Relaxed structures from a DFT study of C in place of N at the 180° domain wall on (10-10) in wurtzite AlN

They can include metastable forms and reference structures, such as a clean host or a free molecule. Learned potentials proposed many of the starting structures, and made any amorphous part.

The defect with the wall at one place (Al216CN215, charge -1), relaxed in r2SCAN+rVV10:
432
Lattice="14.9181 0 0 0 12.4148 0 -0.0006 1.5534 24.2525" pbc="T T T"
N 2.712 2.243 0.939
Al 4.632 2.243 0.946
N 7.685 2.243 0.938
Al 9.605 2.243 0.945
N 12.656 2.243 0.939
Al 14.576 2.243 0.946
N 2.712 5.346 0.939
Al 4.632 5.346 0.945
N 7.685 5.346 0.938
Al 9.605 5.346 0.945
N 12.656 5.346 0.939
Al 14.576 5.346 0.946
N 2.712 8.45 0.938
Al 4.632 8.45 0.945
N 7.685 8.45 0.938
Al 9.605 8.45 0.945
N 12.656 8.45 0.939
Al 14.576 8.451 0.945
N 2.712 11.554 0.939
Al 4.632 11.554 0.945
N 7.685 11.554 0.938
Al 9.605 11.554 0.945
N 12.656 11.554 0.939
Al 14.576 11.554 0.946
N 0.241 0.691 1.813
Al 2.129 0.691 1.802
N 5.215 0.691 1.812
Al 7.103 0.691 1.802
N 10.187 0.691 1.813
Al 12.075 0.691 1.803
N 0.242 3.794 1.812
Al 2.129 3.794 1.802
N 5.215 3.794 1.812
Al 7.103 3.794 1.802
N 10.187 3.794 1.813
Al 12.075 3.794 1.803
N 0.242 6.898 1.81
Al 2.13 6.898 1.8
N 5.216 6.898 1.811
Al 7.103 6.898 1.801
N 10.187 6.898 1.812
Al 12.075 6.898 1.802
N 0.242 10.002 1.812
Al 2.129 10.002 1.801
N 5.215 10.002 1.812
Al 7.103 10.002 1.802
N 10.187 10.002 1.813
Al 12.075 10.002 1.803
N 2.721 0.691 3.599
Al 4.617 0.691 3.609
N 7.694 0.691 3.6
Al 9.591 0.691 3.611
N 12.666 0.691 3.601
Al 14.562 0.691 3.611
N 2.721 3.794 3.599
Al 4.617 3.795 3.609
N 7.694 3.794 3.6
Al 9.591 3.794 3.611
N 12.666 3.794 3.601
Al 14.562 3.794 3.61
N 2.722 6.899 3.596
Al 4.618 6.898 3.608
N 7.694 6.898 3.599
Al 9.591 6.899 3.61
N 12.665 6.898 3.599
Al 14.562 6.899 3.606
N 2.721 10.003 3.599
Al 4.617 10.002 3.609
N 7.694 10.002 3.6
Al 9.591 10.003 3.611
N 12.666 10.002 3.601
Al 14.562 10.003 3.609
N 0.234 2.243 4.495
Al 2.13 2.242 4.491
N 5.208 2.243 4.495
Al 7.104 2.243 4.491
N 10.18 2.243 4.497
Al 12.077 2.243 4.495
N 0.234 5.348 4.49
Al 2.131 5.347 4.487
N 5.209 5.347 4.494
Al 7.105 5.347 4.49
N 10.18 5.347 4.496
Al 12.076 5.347 4.492
N 0.234 8.449 4.49
Al 2.131 8.45 4.487
N 5.209 8.45 4.494
Al 7.105 8.45 4.49
N 10.18 8.45 4.496
Al 12.076 8.451 4.492
N 0.234 11.554 4.495
Al 2.13 11.555 4.491
N 5.208 11.554 4.495
Al 7.104 11.554 4.491
N 10.18 11.554 4.497
Al 12.077 11.554 4.494
N 2.729 2.242 6.282
Al 4.615 2.243 6.297
N 7.702 2.243 6.284
Al 9.59 2.242 6.301
N 12.674 2.243 6.286
Al 14.563 2.243 6.302
N 2.732 5.349 6.277
Al 4.618 5.347 6.296
N 7.701 5.347 6.283
Al 9.59 5.346 6.3
N 12.673 5.347 6.284
Al 14.561 5.348 6.293
N 2.732 8.448 6.277
Al 4.618 8.45 6.296
N 12.673 8.45 6.284
Al 14.561 8.449 6.293
N 7.701 8.45 6.283
Al 9.59 8.451 6.3
N 2.729 11.555 6.281
Al 4.615 11.555 6.297
N 7.702 11.554 6.284
Al 9.59 11.555 6.301
N 12.674 11.554 6.286
Al 14.563 11.555 6.302
N 0.231 3.801 7.145
Al 2.148 3.797 7.147
Al 2.147 6.899 7.15
N 0.231 9.996 7.145
Al 2.148 10 7.147
N 0.226 0.691 7.159
Al 2.141 0.691 7.158
N 5.199 0.691 7.153
Al 7.118 0.691 7.155
N 10.171 0.691 7.16
Al 12.094 0.691 7.164
N 5.199 3.796 7.154
Al 7.119 3.795 7.155
N 10.169 3.795 7.159
Al 12.091 3.795 7.159
N 0.228 6.899 7.151
N 5.2 6.899 7.156
Al 7.12 6.899 7.155
N 10.17 6.899 7.159
Al 12.091 6.899 7.157
N 5.199 10.002 7.154
Al 7.119 10.002 7.155
N 10.169 10.002 7.159
Al 12.091 10.002 7.16
N 2.247 0.691 9.03
Al 5.294 0.692 9.036
N 7.211 0.691 9.029
Al 10.268 0.691 9.046
N 12.186 0.691 9.037
Al 0.327 3.802 9.028
N 2.251 3.802 9.018
Al 5.296 3.796 9.037
N 7.214 3.798 9.029
Al 10.268 3.792 9.043
N 12.184 3.797 9.032
Al 0.326 6.899 9.033
N 2.247 6.899 9.024
Al 5.297 6.899 9.038
N 7.217 6.899 9.03
Al 10.27 6.899 9.042
N 12.188 6.899 9.031
Al 0.327 9.995 9.028
N 2.251 9.995 9.018
Al 5.296 10.002 9.037
N 7.214 10 9.029
Al 10.268 10.005 9.043
N 12.184 10.001 9.032
Al 0.32 0.691 9.054
Al 2.827 2.249 9.891
N 4.717 2.245 9.896
Al 7.786 2.243 9.899
N 9.671 2.243 9.903
Al 12.776 2.244 9.909
N 14.659 2.267 9.875
Al 2.826 5.348 9.894
N 4.715 5.348 9.904
Al 7.797 5.347 9.897
N 9.683 5.347 9.906
Al 12.77 5.345 9.899
N 14.66 5.353 9.897
Al 2.826 8.45 9.894
N 4.715 8.449 9.904
N 14.66 8.445 9.897
Al 7.797 8.451 9.897
N 9.683 8.45 9.906
Al 12.77 8.452 9.899
Al 2.827 11.549 9.891
N 14.659 11.531 9.875
N 4.717 11.553 9.896
Al 7.786 11.555 9.899
N 9.671 11.554 9.903
Al 12.776 11.554 9.909
Al 0.346 2.248 11.697
Al 5.286 2.239 11.704
N 7.188 2.244 11.695
Al 10.271 2.243 11.702
N 2.264 2.274 11.675
N 12.145 2.255 11.688
Al 5.31 5.348 11.702
N 7.204 5.349 11.693
Al 10.283 5.344 11.704
N 12.175 5.348 11.694
Al 0.34 5.354 11.697
N 2.238 5.355 11.69
Al 0.34 8.444 11.697
N 2.238 8.443 11.689
Al 5.31 8.45 11.702
N 7.204 8.448 11.693
N 12.175 8.449 11.694
Al 10.283 8.454 11.704
Al 0.346 11.55 11.697
N 2.264 11.523 11.675
N 12.145 11.542 11.688
Al 5.286 11.559 11.704
N 7.188 11.554 11.695
Al 10.271 11.555 11.703
Al 2.822 3.801 12.587
N 4.723 3.803 12.596
Al 7.781 3.794 12.59
N 9.677 3.798 12.594
Al 12.772 3.786 12.583
N 14.666 3.828 12.584
Al 2.821 6.899 12.588
N 4.721 6.899 12.593
Al 7.792 6.899 12.59
N 9.69 6.899 12.592
Al 12.767 6.899 12.587
N 14.665 6.899 12.588
Al 2.822 9.997 12.587
N 4.723 9.995 12.596
Al 7.781 10.004 12.59
N 9.677 10 12.594
Al 12.772 10.012 12.584
N 14.666 9.97 12.584
Al 2.748 13.106 12.589
N 4.689 13.106 12.592
Al 7.775 13.106 12.59
N 9.668 13.106 12.592
Al 12.788 13.106 12.59
C 14.695 13.106 12.591
Al 0.33 3.782 14.376
N 2.234 3.795 14.384
Al 5.304 3.798 14.386
N 7.2 3.798 14.386
Al 10.28 3.791 14.382
N 12.177 3.793 14.383
Al 0.332 6.899 14.38
N 2.233 6.899 14.383
Al 5.305 6.899 14.385
N 7.204 6.899 14.385
Al 10.283 6.899 14.383
N 12.18 6.899 14.384
Al 0.33 10.016 14.376
N 2.234 10.003 14.384
Al 5.304 10 14.386
N 7.2 10 14.386
Al 10.28 10.007 14.382
N 12.177 10.005 14.383
Al 0.343 13.107 14.39
N 2.264 13.107 14.421
Al 5.282 13.106 14.38
N 7.188 13.106 14.385
Al 10.269 13.107 14.384
N 12.144 13.106 14.399
Al 2.823 2.245 15.287
Al 7.782 2.243 15.277
N 9.677 2.247 15.282
Al 12.773 2.234 15.273
N 4.723 2.251 15.288
N 14.666 2.256 15.317
Al 2.816 5.346 15.277
Al 7.794 5.347 15.277
N 9.692 5.348 15.28
Al 12.77 5.343 15.274
N 14.667 5.347 15.281
N 4.716 5.35 15.284
N 4.716 8.448 15.284
Al 2.816 8.453 15.277
Al 7.794 8.451 15.277
N 9.692 8.451 15.28
Al 12.77 8.456 15.274
N 14.667 8.451 15.281
N 4.723 11.547 15.288
N 14.666 11.542 15.317
Al 2.823 11.553 15.286
Al 7.782 11.555 15.277
N 9.677 11.552 15.282
Al 12.773 11.564 15.273
Al 0.336 2.247 17.083
N 2.237 2.248 17.087
Al 5.306 2.245 17.074
N 7.203 2.244 17.077
Al 10.28 2.243 17.067
N 12.175 2.245 17.076
Al 0.333 5.346 17.069
N 2.233 5.348 17.076
Al 5.306 5.348 17.072
N 7.205 5.348 17.073
Al 10.282 5.346 17.069
N 12.179 5.347 17.072
Al 0.333 8.453 17.069
N 2.233 8.451 17.076
Al 5.306 8.451 17.072
N 7.205 8.451 17.073
Al 10.282 8.452 17.069
N 12.18 8.451 17.072
Al 0.336 11.551 17.083
N 2.237 11.551 17.087
Al 5.306 11.554 17.074
N 7.203 11.554 17.077
Al 10.28 11.556 17.067
N 12.175 11.554 17.076
Al 2.822 3.798 17.97
N 4.721 3.798 17.974
Al 7.795 3.796 17.965
N 9.692 3.796 17.969
Al 12.769 3.794 17.964
N 14.665 3.801 17.982
Al 2.821 6.899 17.966
N 4.719 6.899 17.972
Al 7.796 6.899 17.964
N 9.693 6.899 17.968
Al 12.769 6.899 17.963
N 14.666 6.899 17.971
Al 2.822 10.001 17.97
N 4.721 10 17.974
Al 7.795 10.003 17.965
N 9.692 10.002 17.969
Al 12.769 10.005 17.964
N 14.665 9.998 17.982
Al 2.822 13.107 17.969
N 4.72 13.107 17.973
Al 7.794 13.107 17.965
N 9.69 13.107 17.969
Al 12.768 13.107 17.963
N 14.666 13.107 17.982
Al 0.335 3.798 19.766
N 2.235 3.798 19.767
Al 5.308 3.797 19.762
N 7.207 3.796 19.762
Al 10.281 3.796 19.759
N 12.179 3.796 19.762
Al 0.334 6.899 19.761
N 2.234 6.899 19.763
Al 5.308 6.899 19.761
N 7.207 6.899 19.761
Al 10.281 6.899 19.759
N 12.18 6.899 19.76
Al 0.335 10.001 19.766
N 2.235 10.001 19.767
Al 5.308 10.002 19.762
N 7.207 10.003 19.762
Al 10.281 10.003 19.759
N 12.179 10.003 19.762
Al 0.335 13.107 19.766
N 2.235 13.107 19.767
Al 5.307 13.107 19.762
N 7.206 13.107 19.763
Al 10.28 13.107 19.758
N 12.179 13.107 19.763
Al 7.798 2.244 20.649
Al 12.771 2.244 20.649
Al 7.799 5.348 20.649
Al 12.771 5.348 20.649
Al 7.799 8.451 20.649
Al 12.771 8.451 20.649
Al 7.798 11.555 20.649
Al 12.771 11.555 20.649
Al 2.826 2.244 20.651
N 4.721 2.244 20.659
N 9.693 2.244 20.657
N 14.666 2.245 20.662
Al 2.826 5.349 20.652
N 4.721 5.348 20.659
N 9.694 5.348 20.657
N 14.666 5.35 20.662
N 14.666 8.449 20.662
Al 2.826 8.45 20.652
N 4.721 8.45 20.659
N 9.694 8.451 20.657
Al 2.826 11.555 20.651
N 4.721 11.555 20.659
N 9.693 11.555 20.657
N 14.666 11.554 20.662
N 2.227 2.244 22.448
N 7.2 2.244 22.445
N 12.172 2.244 22.446
N 2.227 5.348 22.448
N 7.201 5.348 22.445
N 12.172 5.348 22.445
N 2.227 8.451 22.448
N 7.201 8.451 22.445
N 12.172 8.451 22.446
N 2.227 11.555 22.448
N 7.2 11.555 22.445
N 12.172 11.555 22.446
Al 0.339 2.244 22.457
Al 5.312 2.244 22.455
Al 10.285 2.244 22.454
Al 0.339 5.348 22.457
Al 5.312 5.348 22.455
Al 10.285 5.348 22.454
Al 0.339 8.451 22.457
Al 5.312 8.451 22.455
Al 10.285 8.451 22.454
Al 0.339 11.555 22.457
Al 5.312 11.555 22.455
Al 10.285 11.555 22.453
Al 2.811 3.796 23.313
N 4.731 3.796 23.32
Al 7.784 3.796 23.312
N 9.703 3.796 23.319
Al 12.756 3.796 23.313
N 14.676 3.796 23.321
Al 2.811 6.9 23.314
N 4.731 6.9 23.32
Al 7.784 6.9 23.312
N 9.703 6.9 23.319
Al 12.756 6.9 23.313
N 14.675 6.899 23.322
Al 2.811 10.003 23.313
N 4.731 10.003 23.32
Al 7.784 10.003 23.312
N 9.703 10.003 23.319
Al 12.756 10.003 23.312
N 14.675 10.003 23.321
Al 2.811 13.107 23.313
N 4.731 13.107 23.32
Al 7.784 13.107 23.312
N 9.703 13.107 23.319
Al 12.756 13.107 23.313
N 14.676 13.107 23.321

The defect with the wall at one place (Al216CN215, charge -1), relaxed in r2SCAN+rVV10:
432
Lattice="14.9181 0 0 0 12.4148 0 -0.0006 1.5534 24.2525" pbc="T T T"
N 2.711 2.243 0.939
Al 4.631 2.243 0.945
N 7.684 2.243 0.938
Al 9.604 2.242 0.945
N 12.655 2.243 0.939
Al 14.576 2.243 0.946
N 2.711 5.346 0.938
Al 4.631 5.346 0.945
N 7.684 5.346 0.938
Al 9.604 5.346 0.945
N 12.655 5.346 0.939
Al 14.575 5.346 0.945
N 2.711 8.45 0.938
Al 4.631 8.45 0.945
N 7.684 8.45 0.938
Al 9.604 8.45 0.945
N 12.655 8.45 0.939
Al 14.575 8.45 0.945
N 2.711 11.554 0.939
Al 4.631 11.554 0.945
N 7.684 11.554 0.938
Al 9.604 11.554 0.945
N 12.655 11.554 0.939
Al 14.575 11.554 0.946
N 0.24 0.691 1.813
Al 2.129 0.691 1.802
N 5.214 0.691 1.812
Al 7.102 0.691 1.803
N 10.186 0.691 1.813
Al 12.074 0.691 1.804
N 0.241 3.794 1.812
Al 2.129 3.794 1.802
N 5.214 3.794 1.812
Al 7.102 3.794 1.803
N 10.186 3.794 1.813
Al 12.074 3.794 1.803
N 0.241 6.898 1.81
Al 2.129 6.898 1.8
N 5.215 6.898 1.812
Al 7.102 6.898 1.802
N 10.186 6.898 1.812
Al 12.074 6.898 1.802
N 0.241 10.002 1.812
Al 2.129 10.002 1.802
N 5.214 10.002 1.812
Al 7.102 10.002 1.802
N 10.186 10.002 1.813
Al 12.074 10.002 1.803
N 2.719 0.691 3.599
Al 4.615 0.691 3.608
N 7.693 0.691 3.6
Al 9.588 0.691 3.609
N 12.664 0.691 3.601
Al 14.56 0.691 3.609
N 2.719 3.794 3.598
Al 4.615 3.794 3.608
N 7.693 3.794 3.6
Al 9.588 3.794 3.609
N 12.664 3.794 3.601
Al 14.56 3.794 3.608
N 2.72 6.899 3.596
Al 4.615 6.899 3.606
N 7.693 6.898 3.599
Al 9.588 6.899 3.608
N 12.664 6.898 3.599
Al 14.559 6.898 3.605
N 2.719 10.002 3.598
Al 4.615 10.002 3.607
N 7.693 10.002 3.6
Al 9.588 10.003 3.609
N 12.664 10.003 3.601
Al 14.56 10.003 3.608
N 0.232 2.243 4.495
Al 2.131 2.243 4.495
N 5.207 2.243 4.495
Al 7.106 2.243 4.496
N 10.179 2.243 4.497
Al 12.078 2.242 4.499
N 0.233 5.348 4.491
Al 2.132 5.347 4.492
N 5.207 5.347 4.494
Al 7.106 5.347 4.495
N 10.178 5.347 4.496
Al 12.077 5.347 4.496
N 0.233 8.449 4.491
Al 2.132 8.45 4.492
N 5.207 8.45 4.494
Al 7.106 8.45 4.495
N 10.178 8.45 4.496
Al 12.077 8.45 4.496
N 0.232 11.554 4.495
Al 2.131 11.554 4.495
N 5.207 11.554 4.495
Al 7.106 11.554 4.496
N 10.179 11.554 4.497
Al 12.078 11.555 4.499
N 2.719 2.244 6.284
Al 4.617 2.243 6.292
N 7.694 2.243 6.287
Al 9.594 2.242 6.295
N 12.664 2.243 6.29
Al 14.564 2.242 6.296
N 2.721 5.349 6.28
Al 4.619 5.347 6.29
N 7.694 5.347 6.286
Al 9.592 5.347 6.293
N 12.663 5.347 6.287
Al 14.562 5.348 6.287
N 2.721 8.448 6.28
N 12.663 8.45 6.287
Al 14.562 8.449 6.287
Al 4.619 8.45 6.29
N 7.694 8.45 6.286
Al 9.592 8.45 6.293
N 2.719 11.554 6.284
Al 4.617 11.554 6.292
N 7.694 11.554 6.287
Al 9.594 11.555 6.295
N 12.664 11.554 6.29
Al 14.564 11.555 6.296
N 0.23 0.691 7.184
Al 2.124 0.691 7.18
N 5.208 0.691 7.178
Al 7.101 0.691 7.181
N 10.18 0.691 7.184
Al 12.079 0.691 7.192
N 0.232 3.801 7.172
Al 2.127 3.798 7.175
N 5.209 3.796 7.178
Al 7.103 3.794 7.18
N 10.178 3.796 7.184
Al 12.075 3.794 7.185
N 0.233 6.899 7.177
Al 2.129 6.899 7.176
N 5.208 6.899 7.181
Al 7.103 6.899 7.18
N 10.178 6.899 7.184
Al 12.074 6.899 7.182
N 0.232 9.996 7.172
Al 2.127 10 7.174
N 5.209 10.001 7.178
Al 7.103 10.003 7.18
N 10.178 10.001 7.184
Al 12.075 10.003 7.185
N 2.734 0.691 8.96
Al 4.615 0.691 8.981
N 7.692 0.691 8.973
Al 9.581 0.691 8.985
N 12.675 0.691 8.983
Al 14.571 0.691 9.008
N 2.736 3.805 8.956
Al 4.617 3.798 8.981
N 7.697 3.796 8.972
Al 9.585 3.794 8.986
N 12.671 3.795 8.974
Al 14.565 3.798 8.979
N 2.731 6.899 8.964
Al 4.616 6.899 8.983
N 7.701 6.899 8.971
Al 9.589 6.899 8.988
N 12.671 6.899 8.973
Al 14.561 6.899 8.981
N 2.736 9.992 8.956
Al 4.617 10 8.981
N 7.697 10.002 8.972
Al 9.585 10.004 8.986
N 12.671 10.002 8.974
Al 14.565 9.999 8.979
N 5.195 2.245 9.841
Al 7.11 2.244 9.848
N 10.156 2.242 9.842
N 0.25 2.264 9.816
Al 2.156 2.251 9.83
Al 2.147 5.347 9.837
N 5.199 5.349 9.845
Al 7.118 5.348 9.843
N 10.167 5.346 9.848
Al 12.089 5.345 9.848
N 0.229 5.352 9.838
N 0.229 8.445 9.838
Al 2.147 8.45 9.837
N 5.199 8.449 9.845
Al 7.118 8.45 9.843
N 10.167 8.451 9.848
Al 12.089 8.452 9.848
N 0.25 11.533 9.816
Al 2.156 11.547 9.83
N 5.195 11.553 9.841
Al 7.11 11.554 9.848
N 10.156 11.555 9.842
Al 12.083 2.243 9.857
Al 12.084 11.555 9.857
Al 0.341 2.248 11.72
Al 5.265 2.24 11.726
N 7.196 2.245 11.723
Al 10.252 2.243 11.729
N 2.293 2.271 11.69
N 12.144 2.255 11.725
Al 5.296 5.349 11.727
Al 10.267 5.344 11.73
N 12.183 5.348 11.723
Al 0.329 5.354 11.721
N 2.251 5.354 11.712
N 7.215 5.35 11.719
Al 0.329 8.444 11.721
N 2.251 8.443 11.712
Al 5.296 8.449 11.727
N 7.215 8.448 11.719
N 12.183 8.45 11.723
Al 10.267 8.454 11.73
Al 0.341 11.549 11.72
N 2.293 11.527 11.69
N 12.144 11.543 11.725
Al 5.265 11.558 11.726
N 7.196 11.553 11.723
Al 10.252 11.555 11.729
Al 2.83 3.801 12.58
N 4.72 3.805 12.6
Al 7.784 3.794 12.586
N 9.668 3.798 12.598
Al 12.778 3.785 12.579
N 14.663 3.825 12.585
Al 2.827 6.899 12.582
N 4.716 6.899 12.597
Al 7.797 6.899 12.585
N 9.683 6.899 12.596
Al 12.772 6.899 12.583
N 14.659 6.899 12.591
Al 2.83 9.996 12.58
N 4.72 9.993 12.6
Al 7.784 10.004 12.586
N 9.668 9.999 12.598
Al 12.778 10.013 12.579
N 14.663 9.973 12.585
Al 2.765 13.106 12.583
N 4.689 13.106 12.598
Al 7.776 13.106 12.587
N 9.658 13.106 12.596
Al 12.793 13.106 12.582
C 14.69 13.106 12.591
Al 0.334 3.782 14.38
N 2.236 3.795 14.382
Al 5.308 3.798 14.392
N 7.201 3.799 14.388
Al 10.283 3.791 14.386
N 12.179 3.793 14.383
Al 0.336 6.899 14.385
N 2.234 6.899 14.382
Al 5.309 6.899 14.391
N 7.205 6.899 14.386
Al 10.287 6.899 14.388
N 12.181 6.899 14.385
Al 0.334 10.016 14.38
N 2.236 10.003 14.382
Al 5.308 10 14.392
N 7.201 9.999 14.388
Al 10.284 10.007 14.386
N 12.179 10.005 14.384
Al 0.345 13.106 14.389
N 2.264 13.106 14.417
Al 5.288 13.106 14.386
N 7.189 13.107 14.388
Al 10.272 13.106 14.388
N 12.145 13.106 14.399
Al 2.822 2.245 15.284
Al 7.783 2.243 15.277
N 9.678 2.247 15.283
Al 12.773 2.233 15.271
N 4.723 2.251 15.289
N 14.668 2.255 15.315
Al 2.816 5.345 15.275
N 4.717 5.35 15.285
Al 7.795 5.347 15.277
N 9.693 5.347 15.281
Al 12.77 5.343 15.273
N 14.668 5.346 15.28
N 4.717 8.448 15.285
Al 2.816 8.453 15.275
Al 7.795 8.451 15.277
N 9.693 8.451 15.281
Al 12.77 8.456 15.273
N 14.668 8.452 15.28
N 4.723 11.547 15.289
N 14.668 11.543 15.315
Al 2.822 11.554 15.284
Al 7.783 11.555 15.277
N 9.678 11.551 15.283
Al 12.773 11.565 15.271
Al 0.337 2.247 17.083
N 2.237 2.247 17.085
Al 5.307 2.245 17.075
N 7.204 2.244 17.078
Al 10.281 2.243 17.068
N 12.176 2.245 17.076
Al 0.334 5.345 17.07
N 2.234 5.348 17.075
Al 5.307 5.348 17.073
N 7.206 5.348 17.074
Al 10.284 5.346 17.07
N 12.181 5.347 17.073
Al 0.334 8.453 17.07
N 2.234 8.451 17.075
Al 5.307 8.45 17.073
N 7.206 8.45 17.074
Al 10.284 8.452 17.07
N 12.181 8.451 17.073
Al 0.337 11.552 17.083
N 2.237 11.551 17.085
Al 5.307 11.554 17.075
N 7.204 11.554 17.078
Al 10.281 11.555 17.068
N 12.176 11.554 17.076
Al 2.823 3.797 17.969
N 4.721 3.798 17.974
Al 7.795 3.796 17.965
N 9.692 3.796 17.97
Al 12.769 3.794 17.964
N 14.666 3.801 17.981
Al 2.821 6.899 17.965
N 4.72 6.899 17.972
Al 7.796 6.899 17.965
N 9.694 6.899 17.969
Al 12.77 6.899 17.963
N 14.667 6.899 17.97
Al 2.823 10.001 17.97
N 4.721 10 17.974
Al 7.795 10.003 17.965
N 9.692 10.002 17.97
Al 12.769 10.005 17.964
N 14.666 9.998 17.981
Al 2.822 13.107 17.968
N 4.721 13.107 17.973
Al 7.794 13.107 17.966
N 9.691 13.107 17.97
Al 12.768 13.107 17.963
N 14.667 13.107 17.981
Al 0.335 3.798 19.766
N 2.235 3.797 19.767
Al 5.308 3.796 19.762
N 7.207 3.796 19.762
Al 10.281 3.796 19.759
N 12.179 3.796 19.762
Al 0.335 6.899 19.76
N 2.235 6.899 19.762
Al 5.308 6.899 19.761
N 7.207 6.899 19.761
Al 10.282 6.899 19.759
N 12.18 6.899 19.76
Al 0.335 10.001 19.766
N 2.235 10.001 19.767
Al 5.308 10.002 19.762
N 7.207 10.003 19.762
Al 10.281 10.003 19.759
N 12.179 10.002 19.762
Al 0.335 13.107 19.766
N 2.235 13.107 19.767
Al 5.308 13.107 19.762
N 7.207 13.107 19.763
Al 10.281 13.107 19.758
N 12.179 13.107 19.763
Al 7.799 2.244 20.649
Al 12.771 2.244 20.649
Al 7.799 5.348 20.649
Al 12.771 5.348 20.649
Al 7.799 8.451 20.649
Al 12.771 8.451 20.649
Al 7.799 11.555 20.649
Al 12.771 11.555 20.649
Al 2.826 2.244 20.651
N 4.721 2.244 20.659
N 9.694 2.244 20.657
N 14.667 2.245 20.662
Al 2.826 5.349 20.651
N 4.722 5.348 20.66
N 9.694 5.348 20.657
N 14.666 5.35 20.662
N 14.666 8.449 20.662
Al 2.826 8.45 20.651
N 4.722 8.45 20.66
N 9.694 8.451 20.657
Al 2.826 11.555 20.651
N 4.721 11.555 20.659
N 9.694 11.555 20.657
N 14.666 11.554 20.662
N 2.227 2.244 22.447
N 7.2 2.244 22.446
N 12.172 2.244 22.446
N 2.227 5.348 22.447
N 7.2 5.348 22.445
N 12.172 5.348 22.445
N 2.227 8.451 22.447
N 7.2 8.451 22.445
N 12.172 8.451 22.445
N 2.227 11.555 22.447
N 7.2 11.555 22.445
N 12.172 11.555 22.446
Al 0.339 2.244 22.457
Al 5.312 2.244 22.455
Al 10.284 2.244 22.454
Al 0.339 5.348 22.456
Al 5.312 5.348 22.455
Al 10.285 5.348 22.454
Al 0.339 8.451 22.456
Al 5.312 8.451 22.455
Al 10.284 8.451 22.454
Al 0.339 11.555 22.457
Al 5.312 11.555 22.455
Al 10.284 11.555 22.454
Al 2.81 3.796 23.313
N 4.731 3.796 23.32
Al 7.783 3.796 23.312
N 9.703 3.796 23.319
Al 12.755 3.796 23.313
N 14.675 3.796 23.321
Al 2.811 6.899 23.313
N 4.731 6.9 23.32
Al 7.783 6.9 23.312
N 9.703 6.899 23.319
Al 12.755 6.899 23.313
N 14.675 6.899 23.321
Al 2.81 10.003 23.313
N 4.731 10.003 23.32
Al 7.783 10.003 23.312
N 9.703 10.003 23.319
Al 12.755 10.003 23.312
N 14.675 10.003 23.32
Al 2.81 13.107 23.313
N 4.731 13.107 23.32
Al 7.783 13.107 23.312
N 9.703 13.107 23.319
Al 12.755 13.107 23.312
N 14.675 13.107 23.321
